Relaxed point defects in LiSi2AlN4 (I-4)

Each is one defect in a periodic cell, named by the atoms that it adds and removes. Nearby atoms may have rearranged, and its site needn't be the most stable one. Unless it was free, the lattice is the bulk crystal's, which may come from another functional.

One N vacancy (Al12Li12N47Si24, charge -1), loosely relaxed in HSE06:
95
Lattice="-6.4937 -6.4937 -4.1004 6.4937 -6.4937 -4.1004 4.3291 -4.3291 8.2008" pbc="T T T"
Li 0.007 -12.948 -8.143
Al 0.016 -10.696 -6.314
N 1.083 -13.83 -5.26
N -3.308 -9.58 -5.181
N 1.02 -9.548 -5.14
Si 0.044 -12.947 -4.175
Li -2.14 -10.819 -4.13
Li 2.173 -10.826 -4.122
Si -4.297 -8.686 -4.079
Si -0.018 -8.657 -4.094
Si 4.331 -8.657 -4.108
N 0.925 -11.951 -3.05
N 3.414 -5.356 -3.055
N 3.414 -14.028 -3.04
N -0.892 -9.713 -3.028
N 3.429 -9.685 -3.035
N -3.314 -7.742 -3.029
N 0.898 -7.621 -3.034
N 5.238 -7.622 -3.045
N -0.899 -5.365 -3.034
Si -4.173 -6.45 -2.189
Al 2.174 -12.981 -2.059
Si 0.013 -10.839 -2.056
Al 2.165 -8.655 -2.058
Al 6.517 -8.637 -2.059
Si 4.343 -6.471 -2.072
Al -2.178 -4.346 -2.051
Al 2.162 -4.335 -2.056
Si 4.335 -10.82 -2.046
Al -2.123 -8.714 -2.011
Si -0.004 -6.497 -2.041
N 3.19 -16.051 -1.06
N -1.126 -11.747 -1.071
N 3.193 -11.713 -1.058
N 1.128 -9.911 -1.07
N 5.471 -9.905 -1.069
N 3.208 -7.385 -1.08
N 1.134 -5.59 -1.064
N 5.507 -5.538 -1.149
N -1.126 -3.081 -1.056
N -1.112 -7.416 -1.042
N -3.144 -5.596 -1.022
Li 4.34 -13.011 -0.019
Si 2.15 -10.811 0.01
Si 6.495 -10.827 -0.005
Li 0.007 -8.668 0.032
Li 4.32 -8.654 -0.004
Li -4.323 -8.633 -0.038
Si -2.138 -6.503 0.033
Si 2.168 -6.499 0.001
Li 0.001 -4.34 0.016
N 2.979 -14.042 1.025
N 5.607 -7.503 1.003
N 1.217 -11.823 1.07
N 5.584 -11.85 1.069
N -1.276 -9.809 1.065
N 3.048 -9.785 1.087
N 7.404 -9.787 1.05
N 1.27 -7.526 1.07
N -1.239 -5.463 1.096
N 3.081 -5.463 1.057
N 1.263 -3.213 1.076
Si 2.119 -12.956 2.046
Al 4.314 -10.821 2.05
Si 6.489 -8.641 2.012
Al 4.337 -6.505 2.03
Si 6.477 -12.997 2.061
Al -0.012 -10.794 2.083
Al 8.661 -10.818 2.053
Si 2.108 -8.674 2.1
Si -2.156 -8.648 2.053
Al 0.002 -6.531 2.078
Si 2.169 -4.346 2.059
N 3.28 -12.08 3.034
N 7.623 -12.075 3.033
N 5.358 -9.543 3.013
N -1.028 -7.771 3.001
N 3.286 -7.751 3.038
N 7.607 -7.741 3.004
N 1.04 -5.253 3.048
N 0.96 -9.555 3.085
N 3.297 -3.454 3.056
Li 2.135 -10.812 4.105
Li 6.484 -10.816 4.086
Si 4.325 -8.652 4.1
Si 8.634 -8.633 4.082
Li 2.133 -6.538 4.136
Li 6.492 -6.494 4.105
Si 4.332 -4.359 4.11
Si -0.212 -8.778 4.338
N 0.868 -7.668 5.231
N 5.233 -7.623 5.175
N 3.425 -5.38 5.185
Si 4.337 -6.495 6.182
N 5.469 -5.58 7.185
